Relaxed structures from a DFT study of the coincidence interface of Si-terminated NiSi2(111) with Ta-terminated WC-type TaN(0001)

They can include metastable forms and reference structures, such as a clean host or a free molecule. Learned potentials proposed many of the starting structures, and made any amorphous part.

A slab (N36Ni19Si38Ta48), relaxed in r2SCAN with the first 24 atoms held:
141
Lattice="9.52 3.2978 0 -7.616 6.5957 0 0 0 31.4556" pbc="T T F"
N 1.906 2.198 24.013
N -0.95 2.748 24.013
N -3.806 3.297 24.013
N 6.666 3.847 24.013
N 3.81 4.397 24.013
N 0.954 4.946 24.013
N -1.902 5.496 24.013
N -4.758 6.046 24.013
N -7.614 6.595 24.013
N 2.858 7.145 24.013
N 0.002 7.695 24.013
N -2.854 8.244 24.013
Ta -1.267 1.099 25.456
Ta 3.493 2.748 25.456
Ta 0.637 3.297 25.456
Ta -2.219 3.847 25.456
Ta -5.075 4.397 25.456
Ta 5.397 4.946 25.456
Ta 2.541 5.496 25.456
Ta -0.315 6.046 25.456
Ta -3.171 6.595 25.456
Ta -6.027 7.145 25.456
Ta 1.589 8.244 25.456
Ta -1.267 8.794 25.456
Si 0.658 1.036 7.839
Si -1.231 4.328 7.784
Si 2.543 4.331 7.799
Si 6.388 4.328 7.786
Si -3.15 7.613 7.787
Si 0.655 7.628 7.825
Si 4.448 7.631 7.761
Ni -3.145 3.238 8.38
Ni 0.656 3.232 8.508
Ni 4.461 3.242 8.46
Ni 8.29 3.25 8.544
Ni -5.053 6.526 8.476
Ni -1.248 6.503 8.505
Ni 2.538 6.518 8.479
Si -1.253 8.722 9.135
Si 2.568 2.124 9.188
Si -1.27 2.173 9.231
Si -3.171 5.399 9.223
Si 4.476 5.464 9.152
Si 2.587 8.704 9.228
Si 0.657 5.419 9.265
Si -3.172 3.237 10.741
Si 0.661 3.212 10.831
Si 4.466 3.203 10.768
Si -5.072 6.492 10.819
Si -1.239 6.469 10.818
Si 2.572 6.498 10.821
Si 8.294 3.24 10.851
Ni 4.48 5.386 11.424
Ni -1.243 8.688 11.403
Ni 2.573 2.116 11.495
Ni -1.256 2.181 11.547
Ni -3.176 5.389 11.546
Ni 2.579 8.69 11.527
Ni 0.642 5.366 11.624
Si 6.362 4.309 12.234
Si 0.625 1.005 12.331
Si 2.636 4.328 12.316
Si -3.16 7.608 12.255
Si 0.673 7.598 12.294
Si -1.297 4.474 12.623
Si -5.093 4.504 13.193
Si -1.203 8.727 13.655
Si 2.487 2.245 13.854
Si 0.531 5.121 14.222
Si -1.132 2.801 14.498
Ni 6.707 4.332 14.509
Ni -3.138 7.887 14.532
Ni 0.611 1.267 14.571
Ni 2.603 4.377 14.581
Si -1.698 6.133 14.639
Ni 0.413 7.416 14.575
Si 8.557 2.979 14.684
Si -3.617 3.22 14.692
Si 4.665 3.562 14.687
Si -4.914 6.373 14.723
Si 2.702 6.841 14.681
Ta 0.637 3.313 16.63
Ta -1.258 8.783 16.625
Ta 4.444 7.683 16.74
Ta -1.264 1.151 16.796
Ta 3.448 2.712 16.789
Ta -2.193 3.881 16.782
Ta 5.395 4.947 16.805
Ta -0.276 6.036 16.824
Ta -3.183 6.579 16.806
Ta 1.603 8.215 16.822
Ta 1.539 0.555 16.851
Ta 2.533 5.467 16.855
N 1.886 2.202 18.246
N -0.942 2.768 18.229
N -3.796 3.306 18.229
N 6.663 3.841 18.204
N -4.763 6.041 18.246
N 0.004 7.697 18.223
N -2.851 8.24 18.202
N 9.502 3.296 18.269
N 3.812 4.377 18.257
N 0.961 4.936 18.259
N -1.891 5.508 18.258
N 2.874 7.14 18.262
Ta 6.348 2.199 19.647
Ta 1.584 0.55 19.695
Ta -1.27 1.101 19.679
Ta 3.493 2.746 19.676
Ta 0.636 3.298 19.668
Ta -2.216 3.851 19.679
Ta -5.07 4.397 19.678
Ta 5.398 4.943 19.679
Ta 2.545 5.492 19.7
Ta -0.315 6.047 19.689
Ta -3.169 6.596 19.682
Ta 1.588 8.247 19.69
N 4.766 1.65 21.117
N 1.905 2.201 21.126
N -0.949 2.749 21.122
N -3.805 3.297 21.124
N 9.518 3.298 21.133
N 6.665 3.844 21.117
N 3.815 4.392 21.131
N 0.953 4.943 21.13
N -1.901 5.497 21.13
N -4.756 6.045 21.129
N 2.86 7.146 21.131
N -0.002 7.699 21.122
Ta 1.589 0.55 22.584
Ta -1.268 1.099 22.58
Ta 6.349 2.199 22.574
Ta 3.494 2.747 22.58
Ta 0.637 3.297 22.58
Ta -2.219 3.847 22.58
Ta -5.074 4.397 22.582
Ta 5.398 4.945 22.58
Ta 2.541 5.495 22.585
Ta -0.315 6.046 22.582
Ta -3.171 6.596 22.581
Ta 1.588 8.244 22.583

A slab (N36Ni20Si40Ta48), relaxed in r2SCAN with the first 24 atoms held:
144
Lattice="9.52 3.2978 0 -7.616 6.5957 0 0 0 31.4556" pbc="T T F"
N 1.91 2.199 24.013
N -0.946 2.748 24.013
N -3.802 3.298 24.013
N 6.67 3.847 24.013
N 3.814 4.397 24.013
N 0.958 4.947 24.013
N -1.898 5.496 24.013
N -4.754 6.046 24.013
N -7.61 6.596 24.013
N 2.862 7.145 24.013
N 0.006 7.695 24.013
N -2.85 8.245 24.013
Ta -1.263 1.099 25.456
Ta 3.497 2.748 25.456
Ta 0.641 3.298 25.456
Ta -2.215 3.847 25.456
Ta -5.071 4.397 25.456
Ta 5.401 4.947 25.456
Ta 2.545 5.496 25.456
Ta -0.311 6.046 25.456
Ta -3.167 6.596 25.456
Ta -6.023 7.145 25.456
Ta 1.593 8.245 25.456
Ta -1.263 8.794 25.456
Si 0.64 1.101 7.293
Si -5.071 4.397 7.314
Si -1.262 4.397 7.293
Si 2.544 4.396 7.293
Si 6.355 4.402 7.295
Si -3.173 7.695 7.295
Si 0.643 7.69 7.295
Ni -3.161 3.311 7.996
Ni 0.641 3.298 7.952
Ni 4.449 3.302 7.971
Ni 8.26 3.296 7.971
Ni -5.086 6.595 7.996
Ni -1.267 6.594 7.971
Ni 2.553 6.584 7.996
Si -1.256 2.196 8.703
Si 2.543 2.206 8.703
Si -3.169 5.512 8.716
Si 0.634 5.491 8.703
Si 4.463 5.49 8.716
Si -1.263 8.794 8.709
Si 2.532 8.785 8.716
Si -3.111 3.296 10.323
Si 0.641 3.298 10.32
Si 4.457 3.302 10.329
Si 8.256 3.289 10.329
Si 2.515 6.547 10.323
Si -5.099 6.645 10.323
Si -1.271 6.601 10.329
Ni -1.251 2.192 10.993
Ni 2.544 2.212 10.993
Ni -3.185 5.529 11.039
Ni 0.629 5.489 10.993
Ni 4.486 5.495 11.039
Ni -1.263 8.794 10.999
Ni 2.525 8.762 11.039
Si -5.071 4.397 11.75
Si 0.623 1.17 11.931
Si 2.492 4.347 11.931
Si -1.194 4.377 11.931
Si 6.487 4.326 11.964
Si 0.512 7.614 11.964
Si -3.173 7.847 11.964
Si 4.596 5.493 13.269
Si -3.239 5.626 13.269
Si 2.468 8.668 13.269
Ni 0.579 0.842 14.255
Ni 2.798 4.473 14.255
Ni -1.456 4.579 14.255
Ni 6.515 4.587 14.336
Ni 0.724 7.459 14.336
Ni -3.413 7.741 14.336
Si 2.193 2.302 14.595
Si -0.998 2.451 14.595
Si 8.105 3.051 14.555
Si 4.738 3.29 14.555
Si 0.727 5.14 14.595
Si -1.401 6.85 14.555
Si -3.618 3.611 14.683
Si -5.118 6.049 14.683
Si 3.042 6.829 14.683
Ta -1.263 8.794 16.613
Ta 0.641 3.298 16.741
Ta 1.6 0.582 16.828
Ta -1.252 1.088 16.8
Ta 3.501 2.763 16.8
Ta -2.191 3.825 16.828
Ta -5.071 4.397 16.778
Ta 5.386 4.948 16.773
Ta 2.513 5.486 16.828
Ta -0.327 6.042 16.8
Ta -3.161 6.582 16.773
Ta 1.601 8.257 16.773
N -3.793 3.29 18.247
N 6.65 3.849 18.201
N -4.752 6.058 18.247
N 2.851 7.141 18.247
N 0.017 7.712 18.201
N -2.841 8.227 18.201
N 1.902 2.208 18.256
N -0.934 2.75 18.256
N 3.809 4.404 18.261
N 0.954 4.935 18.256
N -1.901 5.488 18.261
N -7.602 6.597 18.261
Ta -1.263 8.794 19.642
Ta -1.264 1.098 19.681
Ta 3.498 2.748 19.681
Ta 0.641 3.298 19.683
Ta -2.215 3.846 19.694
Ta -5.071 4.397 19.685
Ta 5.398 4.944 19.677
Ta 2.543 5.497 19.694
Ta -0.312 6.047 19.681
Ta -3.164 6.594 19.677
Ta -6.022 7.146 19.694
Ta 1.592 8.248 19.677
N 1.911 2.2 21.13
N -0.946 2.746 21.13
N -3.804 3.295 21.128
N 6.668 3.842 21.114
N 3.816 4.395 21.129
N 0.956 4.947 21.13
N -1.897 5.499 21.129
N -4.751 6.046 21.128
N -7.612 6.595 21.129
N 2.861 7.148 21.128
N 0.002 7.699 21.114
N -2.845 8.245 21.114
Ta -1.265 1.098 22.58
Ta 3.498 2.748 22.58
Ta 0.641 3.298 22.583
Ta -2.216 3.847 22.584
Ta -5.071 4.397 22.582
Ta 5.401 4.945 22.58
Ta 2.544 5.497 22.584
Ta -0.312 6.048 22.58
Ta -3.166 6.597 22.58
Ta -6.023 7.145 22.584
Ta 1.591 8.245 22.58
Ta -1.263 8.794 22.572

A slab (N36Ni21Si42Ta48), relaxed in r2SCAN with the first 24 atoms held:
147
Lattice="9.52 3.2978 0 -7.616 6.5957 0 0 0 31.4556" pbc="T T F"
N 0 0 24.013
N 4.76 1.649 24.013
N 1.904 2.199 24.013
N -0.952 2.748 24.013
N -3.808 3.298 24.013
N 6.664 3.847 24.013
N 3.808 4.397 24.013
N 0.952 4.947 24.013
N -1.904 5.496 24.013
N -4.76 6.046 24.013
N 2.856 7.145 24.013
N 0 7.695 24.013
Ta 1.587 0.55 25.456
Ta -1.269 1.099 25.456
Ta 6.347 2.199 25.456
Ta 3.491 2.748 25.456
Ta 0.635 3.298 25.456
Ta -2.221 3.847 25.456
Ta -5.077 4.397 25.456
Ta 5.395 4.947 25.456
Ta 2.539 5.496 25.456
Ta -0.317 6.046 25.456
Ta -3.173 6.596 25.456
Ta 1.587 8.245 25.456
Si 3.592 4.207 6.918
Si -2.12 7.504 6.944
Si 1.693 7.492 6.944
Si 1.699 0.907 6.969
Si -4.012 4.22 6.953
Si -0.222 4.201 6.952
Si 7.405 4.214 6.965
Ni 1.695 3.106 7.613
Ni 5.491 3.121 7.622
Ni -0.212 6.39 7.62
Ni 3.605 6.398 7.596
Ni -2.132 3.109 7.672
Ni -4.014 6.428 7.665
Ni 1.7 9.69 7.658
Si -0.21 2.017 8.326
Si -5.902 5.282 8.342
Si -0.231 8.589 8.307
Si 3.597 2.037 8.382
Si -2.114 5.31 8.383
Si 1.704 5.302 8.35
Si 5.485 5.308 8.392
Si 1.684 3.146 9.944
Si 5.464 3.125 9.935
Si 3.607 6.383 9.927
Si 1.702 9.658 9.945
Si -2.114 3.142 9.994
Si -3.99 6.418 9.972
Si -0.219 6.359 9.961
Ni -0.201 2.01 10.625
Ni -0.266 8.583 10.602
Ni 3.607 2.066 10.743
Ni -5.876 5.26 10.666
Ni -2.119 5.306 10.704
Ni 1.709 5.303 10.66
Ni 5.474 5.301 10.767
Si 1.7 0.889 11.371
Si 7.425 4.212 11.363
Si 1.674 7.466 11.456
Si -2.145 7.436 11.603
Si -3.927 4.213 11.674
Si -0.194 4.293 11.672
Si 3.5 4.285 11.715
Si -0.255 8.635 12.828
Si -0.195 1.967 12.913
Si -5.882 5.255 12.961
Si 3.572 2.118 13.078
Si 5.435 5.309 13.117
Ni 1.694 0.85 13.601
Ni 7.419 4.143 13.601
Ni 1.67 7.699 13.694
Ni -0.163 3.985 13.956
Ni -2.253 7.613 13.954
Ni -3.985 4.105 14.1
Ni 3.599 4.263 14.242
Si -2.001 2.794 14.55
Si 1.771 2.834 14.641
Si 5.581 3.211 14.633
Si -1.907 5.414 14.599
Si 1.28 5.537 14.576
Si -4.3 6.335 14.617
Si 1.743 9.833 14.574
Si 3.462 6.598 14.671
Si -0.205 7.456 14.876
Ta 1.589 0.601 16.633
Ta 8.185 4.396 16.698
Ta 5.357 4.953 16.738
Ta 1.603 8.224 16.709
Ta 3.518 2.774 16.773
Ta 0.581 3.307 16.809
Ta -2.268 3.852 16.807
Ta -5.05 4.429 16.783
Ta 2.565 5.474 16.849
Ta -0.288 5.966 16.839
Ta -3.13 6.64 16.833
Ta -1.275 8.764 16.847
N 1.9 2.214 18.202
N -0.977 2.729 18.24
N 6.642 3.853 18.222
N -4.759 6.081 18.217
N 2.874 7.145 18.236
N 1.897 9.887 18.152
N 4.753 1.658 18.288
N 3.831 4.377 18.258
N 0.969 4.934 18.289
N -1.91 5.502 18.289
N 5.698 6.602 18.256
N 0.022 7.678 18.256
Ta 1.581 0.553 19.639
Ta 3.487 2.746 19.683
Ta 0.63 3.29 19.685
Ta -2.225 3.847 19.692
Ta -5.078 4.405 19.676
Ta 8.248 4.391 19.653
Ta 5.397 4.947 19.676
Ta 2.547 5.497 19.7
Ta -0.313 6.044 19.706
Ta -3.178 6.601 19.697
Ta 1.593 8.247 19.66
Ta -1.264 8.792 19.693
N 0.001 0.002 21.106
N 4.758 1.651 21.136
N 1.901 2.193 21.119
N -0.954 2.741 21.124
N 6.667 3.85 21.122
N 3.812 4.396 21.131
N 0.954 4.942 21.137
N -1.906 5.495 21.138
N -4.768 6.051 21.121
N 5.709 6.596 21.128
N 2.857 7.15 21.127
N 0.007 7.697 21.13
Ta 1.584 0.55 22.571
Ta -1.268 1.098 22.573
Ta 6.348 2.2 22.583
Ta 3.49 2.748 22.582
Ta 0.634 3.295 22.581
Ta -2.222 3.846 22.583
Ta -5.078 4.399 22.579
Ta 5.396 4.947 22.581
Ta 2.54 5.497 22.585
Ta -0.316 6.046 22.587
Ta -3.175 6.596 22.585
Ta 1.588 8.247 22.575

A slab (N36Ni23Si46Ta48), relaxed in r2SCAN with the first 24 atoms held:
153
Lattice="9.52 3.2978 0 -7.616 6.5957 0 0 0 31.4556" pbc="T T F"
N 0 0 24.013
N 4.76 1.649 24.013
N 1.904 2.199 24.013
N -0.952 2.748 24.013
N -3.808 3.298 24.013
N 6.664 3.847 24.013
N 3.808 4.397 24.013
N 0.952 4.947 24.013
N -1.904 5.496 24.013
N -4.76 6.046 24.013
N 2.856 7.145 24.013
N 0 7.695 24.013
Ta 1.587 0.55 25.456
Ta -1.269 1.099 25.456
Ta 6.347 2.199 25.456
Ta 3.491 2.748 25.456
Ta 0.635 3.298 25.456
Ta -2.221 3.847 25.456
Ta -5.077 4.397 25.456
Ta 5.395 4.947 25.456
Ta 2.539 5.496 25.456
Ta -0.317 6.046 25.456
Ta -3.173 6.596 25.456
Ta 1.587 8.245 25.456
Si 0.61 1.655 6.121
Si 2.504 4.944 6.131
Si 6.322 4.935 6.108
Si -5.122 4.951 6.125
Si -1.312 4.953 6.131
Si 0.598 8.22 6.134
Si 4.419 1.643 6.159
Ni -3.223 3.837 6.793
Ni 4.426 3.844 6.815
Ni 8.239 3.827 6.781
Ni 0.586 3.862 6.823
Ni 2.501 7.132 6.83
Ni -5.105 7.155 6.835
Ni -1.306 7.139 6.863
Si -1.316 2.732 7.498
Si 2.499 2.771 7.524
Si 6.337 2.752 7.543
Si -3.215 6.024 7.548
Si 4.404 6.038 7.543
Si 2.522 9.329 7.546
Si 0.6 6.048 7.585
Si -3.231 3.829 9.102
Si 4.427 3.847 9.116
Si 8.264 3.814 9.089
Si 0.569 3.867 9.127
Si 2.495 7.133 9.138
Si -5.094 7.165 9.133
Si -1.308 7.142 9.161
Ni -1.34 2.704 9.811
Ni 2.487 2.811 9.846
Ni 6.373 2.752 9.878
Ni -6.954 6.022 9.897
Ni -3.213 6.017 9.887
Ni 4.386 6.031 9.885
Ni 0.58 6.066 9.959
Si 0.601 1.655 10.649
Si 4.402 1.662 10.591
Si -1.332 4.882 10.708
Si -5.05 4.915 10.825
Si 6.293 4.921 10.772
Si 2.443 4.98 10.849
Si 0.673 8.286 10.809
Si -1.328 2.604 12.155
Si 2.468 2.856 12.249
Si 4.36 6.012 12.172
Si 6.426 2.72 12.255
Si -6.811 6.037 12.279
Si -3.166 6.109 12.285
Si 0.483 6.098 12.323
Ni 4.42 1.825 12.758
Ni 0.641 1.657 12.856
Ni -1.387 4.75 12.934
Ni 6.203 4.882 13.053
Ni 0.854 8.3 13.108
Ni -4.952 4.839 13.155
Ni 2.31 5.082 13.175
Si 3.889 3.658 14.27
Si -3.251 3.561 14.446
Ni 4.294 5.863 14.409
Si 2.565 7.266 14.381
Ni -1.088 2.656 14.491
Si -0.018 0.395 14.598
Si 0.458 4.607 14.571
Si 1.701 2.405 14.71
Si 7.107 3.597 14.659
Si -4.701 6.442 14.672
Si -1.799 5.682 14.824
Si -0.318 7.633 14.785
Si -2.729 8.006 14.782
Ta -5.052 4.377 16.639
Ta 2.543 5.498 16.643
Ta 5.375 4.948 16.684
Ta 1.579 8.269 16.732
Ta -1.273 1.14 16.838
Ta 3.469 2.718 16.76
Ta 0.601 3.289 16.841
Ta -2.185 3.854 16.809
Ta -0.258 6.052 16.848
Ta -6.045 7.136 16.772
Ta 6.335 2.241 16.851
Ta -3.167 6.563 16.87
N 2.858 7.135 18.143
N 3.809 4.405 18.171
N 0.966 4.94 18.249
N -4.764 6.033 18.231
N 5.698 6.59 18.185
N 4.751 1.651 18.278
N 1.899 2.199 18.256
N -0.962 2.745 18.299
N 6.668 3.858 18.257
N -1.894 5.496 18.291
N 0.007 7.71 18.262
N 1.904 9.892 18.254
Ta 2.545 5.498 19.639
Ta 4.44 7.69 19.638
Ta 6.347 2.202 19.704
Ta 3.49 2.752 19.676
Ta 0.638 3.298 19.701
Ta -2.227 3.847 19.692
Ta 8.25 4.395 19.703
Ta 5.389 4.95 19.651
Ta -0.312 6.048 19.704
Ta -3.176 6.594 19.707
Ta -6.029 7.141 19.682
Ta 1.593 8.242 19.663
N 4.757 1.653 21.136
N 1.907 2.197 21.13
N -0.954 2.749 21.14
N 6.659 3.853 21.13
N 3.807 4.402 21.109
N 0.962 4.949 21.127
N -1.904 5.494 21.139
N -4.765 6.038 21.123
N 5.703 6.595 21.113
N 2.859 7.142 21.105
N 0.007 7.698 21.132
N 1.907 9.888 21.128
Ta -1.27 1.099 22.586
Ta 6.347 2.2 22.586
Ta 3.49 2.75 22.58
Ta 0.636 3.298 22.585
Ta -2.224 3.846 22.584
Ta 5.392 4.948 22.573
Ta 2.541 5.498 22.571
Ta -0.315 6.046 22.586
Ta -3.175 6.595 22.586
Ta -6.029 7.144 22.581
Ta 4.441 7.693 22.57
Ta 1.59 8.243 22.577

A slab (N36Ni24Si48Ta48), relaxed in r2SCAN with the first 24 atoms held:
156
Lattice="9.52 3.2978 0 -7.616 6.5957 0 0 0 31.4556" pbc="T T F"
N 0 0 24.013
N 4.76 1.649 24.013
N 1.904 2.199 24.013
N -0.952 2.748 24.013
N -3.808 3.298 24.013
N 6.664 3.847 24.013
N 3.808 4.397 24.013
N 0.952 4.947 24.013
N -1.904 5.496 24.013
N -4.76 6.046 24.013
N 2.856 7.145 24.013
N 0 7.695 24.013
Ta 3.173 1.099 25.456
Ta 0.317 1.649 25.456
Ta -2.539 2.199 25.456
Ta 7.933 2.748 25.456
Ta 5.077 3.298 25.456
Ta 2.221 3.847 25.456
Ta -0.635 4.397 25.456
Ta -3.491 4.947 25.456
Ta -6.347 5.496 25.456
Ta 4.125 6.046 25.456
Ta 1.269 6.596 25.456
Ta -1.587 7.145 25.456
Si -1.863 2.065 5.61
Si 1.937 2.072 5.627
Si 5.744 2.081 5.628
Si -3.775 5.375 5.614
Si 0.023 5.369 5.614
Si 3.839 5.378 5.613
Si 1.945 8.661 5.621
Ni 0.046 0.962 6.319
Ni -1.879 4.261 6.301
Ni 1.926 4.273 6.306
Ni 5.748 4.288 6.315
Ni -3.775 7.577 6.327
Ni 0.029 7.568 6.313
Ni 3.854 7.57 6.323
Si 0.021 3.164 7.018
Si 3.84 3.19 7.01
Si 7.649 3.175 7.017
Si -1.876 6.455 7.017
Si 1.942 6.474 7.015
Si -5.669 6.463 7.051
Si 5.747 6.475 7.065
Si 0.044 0.958 8.611
Si -1.884 4.251 8.6
Si 1.915 4.27 8.598
Si 5.747 4.299 8.606
Si -3.784 7.566 8.615
Si 0.03 7.558 8.604
Si 3.858 7.576 8.613
Ni 3.833 3.205 9.348
Ni 0.006 3.144 9.359
Ni 7.637 3.177 9.355
Ni -1.882 6.428 9.359
Ni -5.655 6.456 9.423
Ni 1.943 6.484 9.356
Ni 5.743 6.481 9.471
Si 5.719 2.034 10.093
Si 0.047 5.323 10.142
Si 1.897 2.061 10.176
Si 3.831 5.407 10.237
Si 1.965 8.685 10.213
Si -1.865 2.092 10.276
Si -3.792 5.371 10.34
Si 3.787 3.184 11.626
Si 7.682 3.167 11.621
Si -1.853 6.346 11.685
Si 2.02 6.56 11.681
Si -0.001 3.115 11.795
Si -5.67 6.468 11.857
Si 5.768 6.541 11.868
Ni 5.638 1.991 12.37
Ni 2.003 2.121 12.421
Ni 0.154 5.358 12.381
Ni 1.887 8.766 12.517
Ni -1.861 1.956 12.604
Ni 3.749 5.395 12.594
Ni -3.654 5.433 12.708
Si 5.684 4.2 12.846
Si -0.006 7.546 12.851
Si 1.944 4.205 13.36
Si -3.853 7.621 13.435
Si 9.005 3.567 14.399
Ni -3.556 3.435 14.501
Si 1.807 2.065 14.639
Si 3.038 7.027 14.585
Si -1.448 8.599 14.633
Si -1.279 2.754 14.682
Si 4.294 4.812 14.748
Si -2.152 5.356 14.659
Si -4.738 5.476 14.706
Si 0.318 5.607 14.658
Ni 6.686 4.234 14.782
Ni 0.938 7.886 14.784
Ta 2.259 3.848 16.637
Ta 0.269 1.646 16.708
Ta -1.547 7.104 16.727
Ta -4.431 7.643 16.666
Ta 3.131 8.797 16.737
Ta 7.901 2.791 16.787
Ta 5.069 3.283 16.778
Ta -0.625 4.369 16.777
Ta 1.334 6.57 16.85
Ta -3.468 4.939 16.882
Ta 6.93 5.535 16.905
Ta 4.154 6.122 16.857
N 1.917 2.197 18.136
N 9.504 3.304 18.222
N 3.799 4.4 18.22
N 0.953 4.928 18.234
N -4.774 6.058 18.232
N 0.008 7.69 18.234
N -2.842 8.22 18.194
N -0.955 2.74 18.259
N -3.813 3.309 18.345
N 6.646 3.857 18.26
N -1.88 5.486 18.258
N 2.857 7.174 18.274
Ta 3.174 1.101 19.641
Ta 2.223 3.84 19.644
Ta 0.323 1.649 19.657
Ta 5.069 3.292 19.67
Ta -0.625 4.39 19.686
Ta -3.491 4.954 19.713
Ta -6.349 5.509 19.676
Ta 6.981 5.495 19.72
Ta 4.119 6.047 19.711
Ta 1.267 6.594 19.693
Ta -1.583 7.144 19.667
Ta 0.314 9.342 19.678
N 0.001 0.004 21.12
N 1.908 2.198 21.103
N -0.943 2.746 21.132
N 6.66 3.841 21.133
N 3.802 4.39 21.121
N 0.957 4.94 21.122
N -1.898 5.498 21.131
N -4.763 6.057 21.123
N 2.854 7.151 21.135
N -0.003 7.694 21.125
N -2.859 8.242 21.112
N 5.708 6.598 21.152
Ta 3.173 1.101 22.571
Ta 0.32 1.649 22.575
Ta -2.538 2.197 22.591
Ta 7.933 2.748 22.581
Ta 5.076 3.295 22.578
Ta 2.222 3.845 22.572
Ta -0.632 4.397 22.583
Ta -3.491 4.95 22.589
Ta -6.348 5.499 22.581
Ta 4.123 6.045 22.589
Ta 1.269 6.595 22.583
Ta -1.587 7.146 22.578

A slab (N36Ni25Si50Ta48), relaxed in r2SCAN with the first 24 atoms held:
159
Lattice="9.52 3.2978 0 -7.616 6.5957 0 0 0 31.4556" pbc="T T F"
N 0 0 24.013
N 4.76 1.649 24.013
N 1.904 2.199 24.013
N -0.952 2.748 24.013
N -3.808 3.298 24.013
N 6.664 3.847 24.013
N 3.808 4.397 24.013
N 0.952 4.947 24.013
N -1.904 5.496 24.013
N -4.76 6.046 24.013
N 2.856 7.145 24.013
N 0 7.695 24.013
Ta 3.173 1.099 25.456
Ta 0.317 1.649 25.456
Ta -2.539 2.199 25.456
Ta 7.933 2.748 25.456
Ta 5.077 3.298 25.456
Ta 2.221 3.847 25.456
Ta -0.635 4.397 25.456
Ta -3.491 4.947 25.456
Ta -6.347 5.496 25.456
Ta 4.125 6.046 25.456
Ta 1.269 6.596 25.456
Ta -1.587 7.145 25.456
Si 0.551 2.462 5.146
Si 4.368 2.465 5.134
Si -5.159 5.765 5.116
Si -1.345 5.776 5.124
Si 2.469 5.766 5.131
Si 6.275 5.764 5.126
Si 0.551 9.064 5.149
Ni 2.46 1.363 5.842
Ni -3.255 4.673 5.809
Ni 0.561 4.667 5.833
Ni 4.377 4.672 5.836
Ni 2.46 7.959 5.83
Ni -1.352 1.361 5.872
Ni -1.349 7.968 5.862
Si 0.561 0.257 6.54
Si -1.357 3.578 6.515
Si 2.473 3.567 6.515
Si -3.254 6.859 6.544
Si 0.556 6.865 6.536
Si 4.372 6.871 6.533
Si 6.261 3.566 6.57
Si -1.358 1.362 8.147
Si 2.471 1.351 8.127
Si -3.254 4.677 8.106
Si 0.563 4.669 8.111
Si 4.385 4.678 8.124
Si -1.353 7.965 8.145
Si 2.464 7.956 8.117
Ni 0.561 0.24 8.912
Ni -1.359 3.582 8.86
Ni 2.497 3.561 8.865
Ni -3.247 6.856 8.916
Ni 0.556 6.86 8.903
Ni 4.375 6.88 8.899
Ni 6.259 3.573 8.966
Si 0.546 2.483 9.53
Si 2.482 5.769 9.635
Si 4.367 2.424 9.731
Si -5.13 5.762 9.746
Si -1.363 5.754 9.713
Si 6.275 5.802 9.715
Si 0.55 9.05 9.695
Si 0.543 0.266 11.248
Si 2.474 3.549 11.18
Si -1.435 3.635 11.245
Si 0.553 6.852 11.229
Si 6.232 3.574 11.298
Si -3.249 6.771 11.305
Si 4.43 6.909 11.259
Ni 0.522 2.519 11.724
Ni 2.476 5.742 11.911
Ni -1.317 5.796 12.031
Ni 6.241 5.8 12.022
Ni 0.527 9.047 12
Ni 4.317 2.401 12.067
Ni -5.168 5.792 12.078
Si 2.491 7.91 12.546
Si -1.321 1.433 12.616
Si 2.349 1.381 12.615
Si 0.566 4.642 12.586
Si 4.345 4.659 12.61
Si -1.396 7.933 12.743
Si 2.535 5.475 14.409
Si 4.412 2.214 14.531
Si -3.553 3.269 14.452
Si -4.908 5.528 14.497
Si -1.004 5.806 14.453
Ni 8.873 3.708 14.617
Si 1.685 2.027 14.71
Si -1.058 2.693 14.678
Ni 0.684 4.188 14.75
Ni -0.321 8.05 14.681
Si 1.988 8.075 14.743
Si 6.666 3.646 14.829
Ni 4.635 4.608 14.778
Ta 3.21 1.112 16.697
Ta 2.293 3.839 16.73
Ta -3.51 4.946 16.715
Ta 1.247 6.549 16.662
Ta 0.302 1.685 16.811
Ta -0.689 4.375 16.83
Ta 6.938 5.494 16.767
Ta -6.337 5.571 16.789
Ta 4.128 6.088 16.768
Ta -1.598 7.125 16.762
Ta 5.12 3.262 16.896
Ta 0.331 9.322 16.879
N 1.925 2.206 18.219
N -3.821 3.308 18.231
N 3.822 4.423 18.244
N 0.95 4.921 18.198
N -1.915 5.501 18.245
N -4.743 6.045 18.218
N 2.831 7.159 18.201
N -0.01 7.67 18.231
N 0.004 0.019 18.281
N -0.969 2.751 18.271
N 6.675 3.841 18.293
N -2.855 8.231 18.264
Ta 0.321 1.652 19.689
Ta -2.542 2.202 19.693
Ta 5.075 3.3 19.709
Ta 2.224 3.852 19.662
Ta -0.636 4.397 19.686
Ta -3.492 4.95 19.669
Ta -6.347 5.499 19.675
Ta 4.117 6.053 19.669
Ta 1.268 6.591 19.652
Ta -1.587 7.138 19.68
Ta -4.441 7.695 19.67
Ta 0.321 9.342 19.706
N 0.005 0.001 21.136
N 1.908 2.202 21.121
N -0.952 2.749 21.133
N -3.812 3.303 21.123
N 6.665 3.85 21.142
N 3.802 4.403 21.128
N 0.954 4.948 21.116
N -1.908 5.496 21.127
N -4.759 6.047 21.119
N 2.852 7.146 21.116
N 0.002 7.687 21.126
N -2.858 8.24 21.13
Ta 3.173 1.099 22.578
Ta 0.319 1.65 22.583
Ta -2.54 2.2 22.585
Ta 5.076 3.298 22.587
Ta 2.221 3.849 22.577
Ta -0.634 4.398 22.581
Ta -3.492 4.947 22.578
Ta -6.346 5.496 22.579
Ta 4.124 6.048 22.578
Ta 1.27 6.595 22.574
Ta -1.587 7.144 22.581
Ta 0.318 9.343 22.587
